Relaxed structures from a DFT study of Cu at the coincidence interface of Ir(111) with N-terminated TiN(111)

They can include metastable forms and reference structures, such as a clean host or a free molecule. Learned potentials proposed many of the starting structures, and made any amorphous part.

A periodic cell (CuIr93N52Ti39), relaxed in r2SCAN with the first 42 atoms held:
185
Lattice="10.8748 0 0 -5.4374 9.4178 0 0.0246 1.0838 21.7513" pbc="T T T"
Ti 7.55 0.943 17.796
Ti -0.409 1.743 17.827
Ti 2.505 2.425 17.762
Ti 5.468 3.04 17.786
Ti 0.479 4.67 17.812
Ti 3.389 5.272 17.8
Ti 1.255 7.512 17.805
Ti 4.16 8.182 17.803
Ti -3.866 8.955 17.81
Ti -0.899 9.644 17.826
Ti 8.428 3.881 17.874
Ti 6.262 5.952 17.871
Ti -1.74 6.808 17.893
N 5.825 1.366 18.747
N 0.884 2.955 18.691
N 3.794 3.553 18.684
N -2.586 10.158 18.69
N 8.801 2.199 18.814
N 6.695 4.219 18.769
N -1.159 5.136 18.775
N 1.765 5.807 18.752
N 4.616 6.474 18.802
N -3.465 7.292 18.777
N -0.461 7.974 18.8
N 5.375 9.483 18.754
N 2.506 8.688 18.97
Ir 9.23 3.09 20.644
Ir 5.172 5.687 20.643
Ir -1.414 7.909 20.645
Ir 1.109 3.146 20.675
Ir 3.842 3.274 20.67
Ir 6.533 3.368 20.664
Ir -0.319 5.431 20.665
Ir 2.393 5.567 20.666
Ir 1.184 7.924 20.712
Ir 3.858 7.929 20.713
Ir 6.763 7.881 20.669
Ir 2.51 10.25 20.707
Ir 5.287 10.157 20.667
Ir -2.848 10.258 20.674
Ir -0.138 10.369 20.663
Ir 7.953 5.562 20.823
Ir -0.23 1.309 1.113
Ir 2.492 1.341 1.102
Ir 7.891 1.319 1.107
Ir 5.186 1.37 1.109
Ir -1.6 3.643 1.148
Ir 1.11 3.661 1.113
Ir 3.825 3.705 1.115
Ir 6.525 3.718 1.149
Ir -0.197 6.026 1.111
Ir 2.487 6.028 1.141
Ir 5.219 6.075 1.107
Ir -4.259 8.4 1.11
Ir -1.557 8.414 1.113
Ir 1.126 8.407 1.138
Ir 3.867 8.394 1.135
Ir -2.894 6.065 1.152
Ir 9.286 0.546 3.327
Ir 1.129 0.557 3.33
Ir 3.84 0.559 3.341
Ir 6.567 0.551 3.319
Ir -0.238 2.902 3.335
Ir 2.48 2.908 3.34
Ir 7.924 2.898 3.339
Ir 1.138 5.261 3.337
Ir 3.862 5.272 3.34
Ir 6.579 5.259 3.334
Ir -2.943 7.614 3.348
Ir -0.217 7.622 3.35
Ir 2.5 7.617 3.326
Ir 5.223 7.62 3.319
Ir 5.213 2.903 3.35
Ir -1.587 5.254 3.358
Ir 2.499 4.486 5.549
Ir 1.134 2.125 5.567
Ir 3.843 2.123 5.555
Ir 6.558 2.116 5.562
Ir 9.286 2.116 5.563
Ir -0.211 4.475 5.56
Ir 5.216 4.468 5.56
Ir 7.941 4.467 5.569
Ir -1.578 6.832 5.551
Ir 1.142 6.838 5.559
Ir 3.863 6.832 5.563
Ir 6.579 6.823 5.556
Ir -2.954 9.19 5.56
Ir -0.24 9.189 5.557
Ir 2.49 9.188 5.563
Ir 5.207 9.187 5.557
Ir 3.881 3.674 7.746
Ir -0.254 1.339 7.777
Ir 7.911 1.315 7.782
Ir 2.447 1.364 7.807
Ir 5.16 1.353 7.78
Ir 6.582 3.643 7.792
Ir -1.558 3.669 7.775
Ir 1.189 3.737 7.784
Ir -2.925 6.013 7.772
Ir 5.247 5.992 7.756
Ir -0.203 6.07 7.773
Ir 2.528 6.091 7.764
Ir -4.342 8.384 7.779
Ir -1.628 8.405 7.779
Ir 1.117 8.435 7.777
Ir 3.86 8.415 7.773
Ir 6.389 0.704 9.936
Ir 8.143 2.724 9.946
Ir -0.034 2.944 9.949
Ir 6.687 5.074 9.935
Ir -1.499 5.226 9.938
Cu 3.956 5.198 9.908
Ir 1.226 5.403 9.937
Ir -3.025 7.529 9.94
Ir -0.271 7.702 9.937
Ir 2.502 7.88 9.937
Ir 3.626 0.548 9.969
Ir 2.669 3.038 9.955
Ir 5.144 7.43 9.959
Ir -4.578 9.852 9.958
N 3.714 3.617 11.671
N 4.609 6.557 11.748
N 5.911 1.41 11.759
N 8.746 2.163 11.78
N 0.762 2.867 11.811
N 6.659 4.4 11.813
N 2.557 8.676 11.77
N 5.443 9.455 11.751
N 2.98 0.668 11.869
N -1.303 5.084 11.914
N 1.645 5.752 11.861
N -3.316 7.274 11.9
N -0.376 7.924 11.909
Ti 4.239 1.925 12.622
Ti 7.093 2.692 12.717
Ti 2.052 4.039 12.71
Ti 4.952 4.843 12.669
Ti 1.272 1.164 12.765
Ti -0.89 3.358 12.784
Ti 7.9 5.58 12.81
Ti -0.001 6.226 12.802
Ti 2.915 7 12.752
Ti 5.847 7.756 12.768
Ti -2.028 8.426 12.809
Ti 0.899 9.161 12.772
Ti 3.777 9.911 12.782
N 5.428 3.126 14.047
N 7.53 0.954 14.079
N -0.431 1.694 14.084
N 2.503 2.416 14.063
N 8.349 3.859 14.115
N 0.407 4.584 14.119
N 3.359 5.304 14.063
N 6.265 6.039 14.108
N 1.269 7.48 14.113
N 4.19 8.209 14.075
N -3.772 8.934 14.114
N -0.824 9.655 14.101
N -1.678 6.757 14.157
Ti 3.779 3.619 15.225
Ti 5.861 1.405 15.263
Ti 8.743 2.155 15.299
Ti 0.8 2.904 15.269
Ti 6.685 4.334 15.301
Ti -1.268 5.078 15.335
Ti 1.719 5.8 15.289
Ti 4.62 6.537 15.285
Ti -3.364 7.261 15.328
Ti -0.386 7.948 15.328
Ti 2.531 8.678 15.296
Ti 5.401 9.443 15.291
Ti -2.506 10.145 15.264
N 1.243 1.214 16.449
N 4.182 1.917 16.435
N 2.108 4.105 16.439
N 7.108 2.636 16.486
N -0.842 3.384 16.486
N 5.021 4.816 16.464
N 7.937 5.55 16.527
N 0.017 6.286 16.499
N 2.934 7.002 16.502
N 5.833 7.729 16.495
N -2.098 8.45 16.486
N 0.845 9.169 16.502
N 3.755 9.898 16.509

A periodic cell (CuIr93N52Ti39), relaxed in r2SCAN with the first 42 atoms held:
185
Lattice="10.8748 0 0 -5.4374 9.4178 0 0.0246 1.0838 21.7513" pbc="T T T"
Ti 7.55 0.943 17.796
Ti -0.409 1.743 17.827
Ti 2.505 2.425 17.762
Ti 5.468 3.04 17.786
Ti 0.479 4.67 17.812
Ti 3.389 5.272 17.8
Ti 1.255 7.512 17.805
Ti 4.16 8.182 17.803
Ti -3.866 8.955 17.81
Ti -0.899 9.644 17.826
Ti 8.428 3.881 17.874
Ti 6.262 5.952 17.871
Ti -1.74 6.808 17.893
N 5.825 1.366 18.747
N 0.884 2.955 18.691
N 3.794 3.553 18.684
N -2.586 10.158 18.69
N 8.801 2.199 18.814
N 6.695 4.219 18.769
N -1.159 5.136 18.775
N 1.765 5.807 18.752
N 4.616 6.474 18.802
N -3.465 7.292 18.777
N -0.461 7.974 18.8
N 5.375 9.483 18.754
N 2.506 8.688 18.97
Ir 9.23 3.09 20.644
Ir 5.172 5.687 20.643
Ir -1.414 7.909 20.645
Ir 1.109 3.146 20.675
Ir 3.842 3.274 20.67
Ir 6.533 3.368 20.664
Ir -0.319 5.431 20.665
Ir 2.393 5.567 20.666
Ir 1.184 7.924 20.712
Ir 3.858 7.929 20.713
Ir 6.763 7.881 20.669
Ir 2.51 10.25 20.707
Ir 5.287 10.157 20.667
Ir -2.848 10.258 20.674
Ir -0.138 10.369 20.663
Ir 7.953 5.562 20.823
Ir -0.234 1.308 1.113
Ir 2.489 1.341 1.104
Ir 7.888 1.319 1.107
Ir 5.183 1.37 1.111
Ir -1.603 3.643 1.147
Ir 1.106 3.661 1.111
Ir 3.821 3.705 1.115
Ir 6.521 3.718 1.149
Ir -0.201 6.026 1.106
Ir 2.483 6.028 1.139
Ir 5.215 6.075 1.107
Ir -4.263 8.401 1.111
Ir -1.561 8.414 1.117
Ir 1.122 8.407 1.138
Ir 3.863 8.393 1.134
Ir -2.898 6.066 1.152
Ir 9.28 0.546 3.327
Ir 1.12 0.558 3.332
Ir 3.831 0.56 3.347
Ir 6.561 0.55 3.32
Ir -0.246 2.903 3.333
Ir 2.472 2.909 3.34
Ir 5.205 2.903 3.348
Ir 7.918 2.899 3.338
Ir 1.129 5.261 3.332
Ir 3.854 5.273 3.34
Ir 6.573 5.259 3.333
Ir 2.493 7.616 3.326
Ir 5.215 7.618 3.319
Ir -1.592 5.257 3.354
Ir -2.953 7.614 3.351
Ir -0.224 7.62 3.35
Ir 2.488 4.488 5.546
Ir 1.12 2.125 5.568
Ir 3.829 2.126 5.559
Ir 6.549 2.116 5.559
Ir 9.276 2.114 5.562
Ir -0.224 4.478 5.556
Ir 5.205 4.471 5.553
Ir 7.931 4.47 5.568
Ir -1.591 6.834 5.551
Ir 1.13 6.838 5.557
Ir 3.852 6.827 5.565
Ir 6.568 6.823 5.555
Ir -2.968 9.194 5.566
Ir -0.249 9.189 5.559
Ir 2.481 9.184 5.562
Ir 5.195 9.183 5.558
Ir 3.848 3.715 7.744
Ir -0.267 1.334 7.778
Ir 5.148 1.338 7.758
Ir 7.908 1.31 7.779
Ir 2.425 1.374 7.815
Ir -1.568 3.667 7.776
Ir 1.176 3.747 7.785
Ir 6.579 3.659 7.761
Ir -2.939 6.018 7.772
Ir 5.213 5.985 7.777
Ir -0.221 6.075 7.772
Ir 2.521 6.087 7.782
Ir -4.353 8.379 7.777
Ir -1.645 8.413 7.784
Ir 1.107 8.432 7.779
Ir 3.852 8.4 7.777
Ir 6.402 0.668 9.946
Ir -0.047 2.929 9.945
Cu 5.197 2.97 9.888
Ir 6.685 5.084 9.944
Ir -1.511 5.226 9.939
Ir 1.204 5.406 9.931
Ir -3.042 7.534 9.941
Ir -0.291 7.704 9.936
Ir 2.495 7.844 9.934
Ir 3.601 0.573 9.971
Ir 8.126 2.715 9.952
Ir 2.649 3.134 9.952
Ir 5.105 7.355 9.951
Ir -4.633 9.809 9.959
N 3.763 3.595 11.659
N 4.631 6.566 11.745
N 5.923 1.41 11.785
N 8.759 2.163 11.781
N 0.787 2.868 11.794
N 6.68 4.403 11.834
N 1.661 5.754 11.842
N 2.565 8.671 11.762
N 5.446 9.459 11.766
N 2.99 0.677 11.874
N -1.289 5.083 11.913
N -3.308 7.282 11.904
N -0.372 7.923 11.908
Ti 4.249 1.91 12.677
Ti 7.12 2.691 12.748
Ti 2.092 4.043 12.68
Ti 4.967 4.87 12.651
Ti 2.934 6.992 12.732
Ti 1.283 1.171 12.759
Ti -0.867 3.358 12.782
Ti 7.919 5.588 12.809
Ti 0.015 6.225 12.8
Ti 5.858 7.766 12.772
Ti -2.018 8.431 12.81
Ti 0.909 9.154 12.772
Ti 3.779 9.913 12.786
N 7.539 0.952 14.083
N -0.421 1.697 14.083
N 2.516 2.419 14.06
N 5.441 3.125 14.06
N 8.363 3.86 14.116
N 0.422 4.583 14.11
N 3.37 5.303 14.051
N 6.272 6.042 14.109
N 1.279 7.477 14.109
N 4.196 8.21 14.075
N -3.764 8.938 14.118
N -0.816 9.65 14.107
N -1.671 6.757 14.156
Ti 3.79 3.621 15.225
Ti 5.872 1.401 15.272
Ti 8.755 2.157 15.304
Ti 0.814 2.908 15.262
Ti 6.687 4.332 15.301
Ti -1.265 5.076 15.333
Ti 1.723 5.798 15.283
Ti 4.623 6.539 15.283
Ti -3.361 7.258 15.327
Ti -0.384 7.949 15.328
Ti 2.537 8.677 15.295
Ti 5.407 9.447 15.292
Ti -2.505 10.142 15.271
N 1.248 1.215 16.45
N 4.186 1.918 16.436
N 2.114 4.106 16.438
N 7.114 2.636 16.489
N -0.835 3.385 16.485
N 5.025 4.818 16.465
N 7.943 5.551 16.527
N 0.024 6.285 16.496
N 2.937 7.001 16.499
N 5.836 7.73 16.494
N -2.094 8.448 16.487
N 0.849 9.166 16.504
N 3.76 9.898 16.51

A periodic cell (CuIr92N52Ti39), relaxed in r2SCAN with the first 42 atoms held:
184
Lattice="10.8748 0 0 -5.4374 9.4178 0 0.0246 1.0838 21.7513" pbc="T T T"
Ti 7.55 0.943 17.796
Ti -0.409 1.743 17.827
Ti 2.505 2.425 17.762
Ti 5.468 3.04 17.786
Ti 0.479 4.67 17.812
Ti 3.389 5.272 17.8
Ti 1.255 7.512 17.805
Ti 4.16 8.182 17.803
Ti -3.866 8.955 17.81
Ti -0.899 9.644 17.826
Ti 8.428 3.881 17.874
Ti 6.262 5.952 17.871
Ti -1.74 6.808 17.893
N 5.825 1.366 18.747
N 0.884 2.955 18.691
N 3.794 3.553 18.684
N -2.586 10.158 18.69
N 8.801 2.199 18.814
N 6.695 4.219 18.769
N -1.159 5.136 18.775
N 1.765 5.807 18.752
N 4.616 6.474 18.802
N -3.465 7.292 18.777
N -0.461 7.974 18.8
N 5.375 9.483 18.754
N 2.506 8.688 18.97
Ir 9.23 3.09 20.644
Ir 5.172 5.687 20.643
Ir -1.414 7.909 20.645
Ir 1.109 3.146 20.675
Ir 3.842 3.274 20.67
Ir 6.533 3.368 20.664
Ir -0.319 5.431 20.665
Ir 2.393 5.567 20.666
Ir 1.184 7.924 20.712
Ir 3.858 7.929 20.713
Ir 6.763 7.881 20.669
Ir 2.51 10.25 20.707
Ir 5.287 10.157 20.667
Ir -2.848 10.258 20.674
Ir -0.138 10.369 20.663
Ir 7.953 5.562 20.823
Ir -0.233 1.308 1.114
Ir 2.489 1.338 1.103
Ir 7.889 1.318 1.107
Ir 5.184 1.367 1.111
Ir 1.107 3.659 1.112
Ir 3.823 3.703 1.113
Ir 6.525 3.719 1.149
Ir -0.202 6.024 1.113
Ir 2.484 6.026 1.14
Ir 5.219 6.074 1.109
Ir -4.262 8.398 1.112
Ir -1.561 8.411 1.119
Ir 1.123 8.404 1.138
Ir 3.865 8.392 1.134
Ir -1.603 3.644 1.15
Ir -2.898 6.062 1.155
Ir 6.563 0.546 3.321
Ir 9.281 0.542 3.327
Ir 1.122 0.555 3.331
Ir 3.834 0.559 3.345
Ir -0.243 2.9 3.332
Ir 2.474 2.906 3.341
Ir 5.207 2.897 3.345
Ir 7.92 2.892 3.341
Ir 6.57 5.25 3.346
Ir 1.137 5.258 3.337
Ir 3.857 5.269 3.335
Ir 2.497 7.613 3.328
Ir 5.219 7.616 3.32
Ir -1.587 5.248 3.368
Ir -2.95 7.613 3.36
Ir -0.219 7.618 3.351
Ir 2.497 4.482 5.549
Ir 5.219 4.467 5.547
Ir -1.586 6.825 5.547
Ir 1.128 2.122 5.572
Ir 3.832 2.118 5.556
Ir 6.55 2.111 5.567
Ir 9.282 2.111 5.563
Ir -0.211 4.471 5.569
Ir 7.938 4.459 5.573
Ir 1.135 6.834 5.564
Ir 3.857 6.823 5.569
Ir 6.572 6.816 5.56
Ir -2.965 9.187 5.569
Ir -0.249 9.186 5.561
Ir 2.482 9.182 5.562
Ir 5.198 9.178 5.558
Ir 3.868 3.697 7.72
Ir -0.252 1.339 7.779
Ir 7.903 1.309 7.777
Ir 2.446 1.359 7.803
Ir 5.132 1.357 7.789
Ir 6.565 3.64 7.796
Ir -1.556 3.657 7.781
Ir 1.196 3.737 7.789
Ir -2.934 6.004 7.772
Ir 5.22 5.964 7.784
Ir -0.217 6.065 7.772
Ir 2.527 6.067 7.791
Ir -4.355 8.372 7.776
Ir -1.639 8.394 7.776
Ir 1.11 8.432 7.775
Ir 3.856 8.397 7.775
Ir 6.377 0.725 9.936
Ir 8.153 2.701 9.943
Ir 0.007 2.918 9.938
Ir 6.695 5.062 9.937
Ir -1.496 5.209 9.936
Ir 1.211 5.43 9.933
Ir 5.088 7.339 9.946
Ir -3.052 7.521 9.938
Ir -0.285 7.705 9.934
Ir 2.494 7.881 9.934
Ir 3.587 0.533 9.951
Cu 2.855 3.213 10
Ir -4.632 9.809 9.955
N 3.731 3.612 11.728
N 2.985 0.712 11.842
N 5.909 1.417 11.765
N 8.755 2.163 11.774
N 0.786 2.886 11.799
N 6.667 4.407 11.809
N 1.65 5.759 11.842
N 4.625 6.571 11.751
N 2.56 8.681 11.764
N 5.444 9.463 11.762
N -1.292 5.09 11.911
N -3.312 7.282 11.9
N -0.381 7.932 11.905
Ti 4.243 1.956 12.643
Ti 4.954 4.858 12.64
Ti 1.278 1.194 12.738
Ti 7.101 2.696 12.716
Ti 2.087 4.056 12.691
Ti 2.93 6.997 12.729
Ti -0.874 3.36 12.764
Ti 7.912 5.589 12.814
Ti 0.005 6.237 12.807
Ti 5.855 7.772 12.762
Ti -2.03 8.455 12.8
Ti 0.899 9.167 12.761
Ti 3.774 9.914 12.789
N 7.534 0.958 14.078
N -0.426 1.703 14.081
N 2.506 2.42 14.072
N 5.442 3.132 14.055
N 8.355 3.864 14.113
N 0.412 4.588 14.118
N 3.364 5.313 14.058
N 6.271 6.046 14.111
N 1.274 7.483 14.108
N 4.194 8.214 14.075
N -3.766 8.945 14.11
N -0.823 9.658 14.103
N -1.675 6.765 14.15
Ti 3.785 3.627 15.225
Ti 5.866 1.402 15.266
Ti 8.747 2.162 15.298
Ti 0.806 2.911 15.263
Ti 6.685 4.338 15.297
Ti -1.266 5.08 15.332
Ti 1.718 5.805 15.288
Ti 4.623 6.545 15.281
Ti -3.359 7.263 15.327
Ti -0.387 7.949 15.325
Ti 2.531 8.681 15.294
Ti 5.407 9.449 15.29
Ti -2.505 10.146 15.267
N 1.245 1.219 16.448
N 4.185 1.921 16.434
N 2.111 4.109 16.438
N 7.111 2.638 16.485
N -0.839 3.388 16.484
N 5.023 4.82 16.463
N 7.939 5.554 16.526
N 0.02 6.288 16.498
N 2.936 7.004 16.499
N 5.835 7.734 16.492
N -2.096 8.454 16.486
N 0.847 9.17 16.502
N 3.757 9.901 16.506

A periodic cell (CuIr93N52Ti39), relaxed in r2SCAN with the first 42 atoms held:
185
Lattice="10.8748 0 0 -5.4374 9.4178 0 0.0246 1.0838 21.7513" pbc="T T T"
Ti 7.55 0.943 17.796
Ti -0.409 1.743 17.827
Ti 2.505 2.425 17.762
Ti 5.468 3.04 17.786
Ti 0.479 4.67 17.812
Ti 3.389 5.272 17.8
Ti 1.255 7.512 17.805
Ti 4.16 8.182 17.803
Ti -3.866 8.955 17.81
Ti -0.899 9.644 17.826
Ti 8.428 3.881 17.874
Ti 6.262 5.952 17.871
Ti -1.74 6.808 17.893
N 5.825 1.366 18.747
N 0.884 2.955 18.691
N 3.794 3.553 18.684
N -2.586 10.158 18.69
N 8.801 2.199 18.814
N 6.695 4.219 18.769
N -1.159 5.136 18.775
N 1.765 5.807 18.752
N 4.616 6.474 18.802
N -3.465 7.292 18.777
N -0.461 7.974 18.8
N 5.375 9.483 18.754
N 2.506 8.688 18.97
Ir 9.23 3.09 20.644
Ir 5.172 5.687 20.643
Ir -1.414 7.909 20.645
Ir 1.109 3.146 20.675
Ir 3.842 3.274 20.67
Ir 6.533 3.368 20.664
Ir -0.319 5.431 20.665
Ir 2.393 5.567 20.666
Ir 1.184 7.924 20.712
Ir 3.858 7.929 20.713
Ir 6.763 7.881 20.669
Ir 2.51 10.25 20.707
Ir 5.287 10.157 20.667
Ir -2.848 10.258 20.674
Ir -0.138 10.369 20.663
Ir 7.953 5.562 20.823
Ir -0.231 1.308 1.112
Ir 2.492 1.341 1.101
Ir 7.89 1.319 1.107
Ir 5.185 1.371 1.11
Ir -1.6 3.644 1.148
Ir 1.109 3.661 1.112
Ir 3.824 3.705 1.109
Ir 6.524 3.719 1.147
Ir -0.199 6.027 1.111
Ir 2.486 6.028 1.138
Ir 5.218 6.075 1.105
Ir -4.261 8.401 1.111
Ir -1.558 8.414 1.117
Ir 1.125 8.408 1.139
Ir 3.866 8.394 1.134
Ir -2.895 6.066 1.153
Ir 9.285 0.546 3.325
Ir 1.126 0.558 3.33
Ir 3.837 0.562 3.346
Ir 6.564 0.553 3.32
Ir -0.239 2.902 3.334
Ir 2.481 2.909 3.335
Ir 5.209 2.906 3.345
Ir 7.922 2.9 3.338
Ir 1.137 5.26 3.334
Ir 3.86 5.27 3.335
Ir 6.578 5.259 3.332
Ir 2.498 7.615 3.326
Ir 5.22 7.617 3.319
Ir -1.588 5.255 3.358
Ir -2.948 7.614 3.351
Ir -0.218 7.623 3.352
Ir 2.5 4.487 5.545
Ir 1.136 2.125 5.565
Ir 3.84 2.13 5.56
Ir 6.553 2.123 5.56
Ir 9.286 2.118 5.561
Ir -0.213 4.478 5.555
Ir 5.213 4.47 5.554
Ir 7.938 4.471 5.568
Ir -1.582 6.835 5.552
Ir 1.136 6.836 5.557
Ir 3.858 6.823 5.563
Ir 6.576 6.82 5.553
Ir -2.956 9.192 5.56
Ir -0.244 9.193 5.559
Ir 2.483 9.189 5.561
Ir 5.203 9.18 5.556
Ir -0.234 1.343 7.75
Ir 3.856 8.38 7.748
Ir 7.892 1.33 7.753
Ir 2.45 1.373 7.815
Ir 5.159 1.361 7.785
Ir -1.555 3.678 7.766
Ir 1.193 3.743 7.784
Ir 3.878 3.703 7.762
Ir 6.572 3.656 7.799
Ir -2.931 6.02 7.767
Ir 5.221 5.974 7.785
Ir -0.21 6.07 7.771
Ir 2.528 6.081 7.784
Ir -4.338 8.372 7.767
Ir -1.631 8.412 7.779
Ir 1.103 8.432 7.771
Cu 9.25 0.527 9.888
Ir 6.393 0.702 9.939
Ir -0.011 2.931 9.95
Ir 2.727 3.118 9.939
Ir 6.685 5.098 9.936
Ir -1.505 5.224 9.938
Ir 1.212 5.385 9.932
Ir -3.032 7.534 9.94
Ir -0.283 7.703 9.934
Ir 2.461 7.806 9.937
Ir 3.636 0.568 9.97
Ir 8.118 2.781 9.952
Ir 5.111 7.359 9.954
Ir -4.544 9.811 9.964
N 3.721 3.608 11.659
N 4.621 6.569 11.748
N 5.921 1.405 11.765
N 8.742 2.164 11.796
N 0.762 2.863 11.814
N 6.66 4.402 11.803
N 1.647 5.754 11.846
N 2.557 8.663 11.782
N 5.446 9.461 11.779
N 2.98 0.672 11.866
N -1.302 5.083 11.915
N -3.315 7.276 11.9
N -0.375 7.923 11.907
Ti 4.243 1.924 12.616
Ti 4.94 4.847 12.624
Ti 7.09 2.695 12.727
Ti 2.065 4.043 12.684
Ti 2.927 6.987 12.739
Ti 1.277 1.171 12.772
Ti -0.885 3.358 12.787
Ti 7.901 5.584 12.814
Ti 0 6.225 12.802
Ti 5.85 7.759 12.773
Ti -2.025 8.428 12.808
Ti 0.9 9.157 12.778
Ti 3.771 9.908 12.83
N 5.429 3.128 14.045
N 7.53 0.952 14.089
N -0.429 1.697 14.094
N 2.508 2.418 14.063
N 8.349 3.86 14.117
N 0.41 4.585 14.117
N 3.362 5.301 14.053
N 6.268 6.042 14.11
N 1.271 7.476 14.115
N 4.191 8.206 14.084
N -3.767 8.936 14.119
N -0.823 9.652 14.103
N -1.677 6.757 14.155
Ti 3.783 3.619 15.217
Ti 5.864 1.4 15.265
Ti 8.743 2.158 15.306
Ti 0.801 2.906 15.269
Ti 6.682 4.337 15.298
Ti -1.269 5.079 15.334
Ti 1.717 5.797 15.285
Ti 4.623 6.538 15.282
Ti -3.362 7.263 15.328
Ti -0.388 7.945 15.329
Ti 2.53 8.673 15.303
Ti 5.405 9.445 15.301
Ti -2.502 10.145 15.266
N 4.183 1.919 16.434
N 2.11 4.106 16.438
N 1.246 1.216 16.452
N 7.107 2.637 16.487
N -0.84 3.386 16.488
N 5.021 4.816 16.462
N 7.938 5.55 16.527
N 0.019 6.285 16.498
N 2.935 6.999 16.502
N 5.834 7.728 16.496
N -2.095 8.45 16.487
N 0.845 9.167 16.504
N 3.756 9.898 16.512

A periodic cell (CuIr92N52Ti39), relaxed in r2SCAN with the first 42 atoms held:
184
Lattice="10.8748 0 0 -5.4374 9.4178 0 0.0246 1.0838 21.7513" pbc="T T T"
Ti 7.55 0.943 17.796
Ti -0.409 1.743 17.827
Ti 2.505 2.425 17.762
Ti 5.468 3.04 17.786
Ti 0.479 4.67 17.812
Ti 3.389 5.272 17.8
Ti 1.255 7.512 17.805
Ti 4.16 8.182 17.803
Ti -3.866 8.955 17.81
Ti -0.899 9.644 17.826
Ti 8.428 3.881 17.874
Ti 6.262 5.952 17.871
Ti -1.74 6.808 17.893
N 5.825 1.366 18.747
N 0.884 2.955 18.691
N 3.794 3.553 18.684
N -2.586 10.158 18.69
N 8.801 2.199 18.814
N 6.695 4.219 18.769
N -1.159 5.136 18.775
N 1.765 5.807 18.752
N 4.616 6.474 18.802
N -3.465 7.292 18.777
N -0.461 7.974 18.8
N 5.375 9.483 18.754
N 2.506 8.688 18.97
Ir 9.23 3.09 20.644
Ir 5.172 5.687 20.643
Ir -1.414 7.909 20.645
Ir 1.109 3.146 20.675
Ir 3.842 3.274 20.67
Ir 6.533 3.368 20.664
Ir -0.319 5.431 20.665
Ir 2.393 5.567 20.666
Ir 1.184 7.924 20.712
Ir 3.858 7.929 20.713
Ir 6.763 7.881 20.669
Ir 2.51 10.25 20.707
Ir 5.287 10.157 20.667
Ir -2.848 10.258 20.674
Ir -0.138 10.369 20.663
Ir 7.953 5.562 20.823
Ir -0.227 1.311 1.113
Ir 2.496 1.343 1.105
Ir 7.894 1.323 1.109
Ir 5.191 1.374 1.114
Ir -1.599 3.647 1.15
Ir 1.114 3.663 1.112
Ir 3.83 3.708 1.117
Ir -0.195 6.03 1.112
Ir 2.491 6.032 1.141
Ir 5.223 6.076 1.109
Ir -4.257 8.403 1.111
Ir -1.554 8.417 1.118
Ir 1.13 8.411 1.14
Ir 3.871 8.397 1.136
Ir 6.531 3.723 1.152
Ir -2.891 6.068 1.155
Ir 1.132 0.564 3.337
Ir 3.844 0.566 3.348
Ir 6.574 0.553 3.323
Ir 9.293 0.55 3.328
Ir -0.231 2.909 3.331
Ir 2.487 2.917 3.337
Ir 7.934 2.901 3.349
Ir 1.144 5.268 3.337
Ir 3.87 5.279 3.342
Ir 6.586 5.271 3.345
Ir 2.507 7.621 3.33
Ir 5.229 7.627 3.32
Ir 5.218 2.904 3.357
Ir -1.58 5.261 3.36
Ir -2.939 7.621 3.351
Ir -0.21 7.627 3.356
Ir 2.513 4.498 5.548
Ir 1.151 2.134 5.566
Ir 3.85 2.135 5.567
Ir 6.57 2.123 5.566
Ir 9.295 2.124 5.56
Ir -0.202 4.486 5.559
Ir 5.227 4.471 5.556
Ir 7.951 4.477 5.573
Ir -1.572 6.842 5.554
Ir 1.151 6.848 5.564
Ir 3.875 6.838 5.569
Ir 6.581 6.829 5.561
Ir -2.95 9.197 5.566
Ir -0.232 9.199 5.565
Ir 2.503 9.193 5.567
Ir 5.217 9.198 5.575
Ir 7.933 1.319 7.78
Ir -0.213 1.364 7.77
Ir 2.475 1.391 7.799
Ir 5.177 1.37 7.788
Ir -1.544 3.673 7.774
Ir 3.896 3.718 7.762
Ir 6.592 3.656 7.796
Ir 1.209 3.751 7.783
Ir -2.92 6.032 7.77
Ir 5.238 5.988 7.777
Ir -0.199 6.082 7.774
Ir 2.543 6.099 7.782
Ir -4.334 8.401 7.794
Ir -1.634 8.428 7.788
Ir 1.126 8.447 7.779
Ir 3.894 8.417 7.802
Ir 6.408 0.721 9.931
Ir 8.177 2.705 9.946
Ir 0.012 2.964 9.935
Ir 2.747 3.117 9.934
Ir 6.707 5.072 9.937
Ir -1.496 5.22 9.936
Ir 1.245 5.424 9.93
Ir -3.03 7.532 9.934
Ir -0.284 7.72 9.933
Ir 2.498 7.863 9.933
Ir 3.607 0.568 9.96
Ir 5.085 7.276 9.967
Cu -4.893 9.739 9.999
N 3.712 3.599 11.663
N 2.904 0.675 11.828
N 5.898 1.397 11.753
N 8.743 2.155 11.786
N 0.758 2.837 11.791
N 6.65 4.396 11.803
N 4.608 6.54 11.764
N 2.544 8.658 11.769
N 5.413 9.418 11.815
N -1.306 5.077 11.914
N 1.637 5.75 11.851
N -3.331 7.264 11.888
N -0.394 7.92 11.903
Ti 4.211 1.899 12.601
Ti 4.929 4.824 12.643
Ti 7.077 2.686 12.703
Ti 2.047 4.033 12.675
Ti 2.916 6.978 12.74
Ti 1.229 1.156 12.784
Ti -0.895 3.349 12.781
Ti 7.896 5.575 12.813
Ti -0.014 6.226 12.806
Ti 5.836 7.753 12.759
Ti -2.055 8.433 12.785
Ti 0.884 9.148 12.77
Ti 3.76 9.895 12.781
N 5.418 3.117 14.038
N 7.519 0.943 14.08
N -0.445 1.688 14.086
N 2.491 2.406 14.056
N 8.339 3.852 14.11
N 0.403 4.575 14.111
N 3.352 5.293 14.055
N 6.259 6.033 14.115
N -1.689 6.755 14.149
N 1.26 7.473 14.109
N 4.177 8.195 14.087
N -3.778 8.926 14.115
N -0.842 9.652 14.084
Ti 3.768 3.608 15.214
Ti 5.85 1.4 15.258
Ti 8.735 2.149 15.295
Ti 0.795 2.903 15.27
Ti 6.678 4.328 15.297
Ti -1.276 5.075 15.333
Ti 1.707 5.792 15.283
Ti 4.617 6.526 15.288
Ti -3.368 7.256 15.325
Ti -0.399 7.942 15.322
Ti 2.514 8.67 15.3
Ti 5.391 9.436 15.298
Ti -2.513 10.138 15.263
N 1.238 1.211 16.449
N 4.176 1.914 16.432
N 2.103 4.101 16.437
N 7.1 2.63 16.483
N -0.847 3.382 16.484
N 5.017 4.811 16.46
N 7.933 5.544 16.526
N 0.012 6.283 16.497
N 2.929 6.996 16.499
N 5.828 7.724 16.496
N -2.102 8.448 16.486
N 0.837 9.165 16.5
N 3.748 9.894 16.51
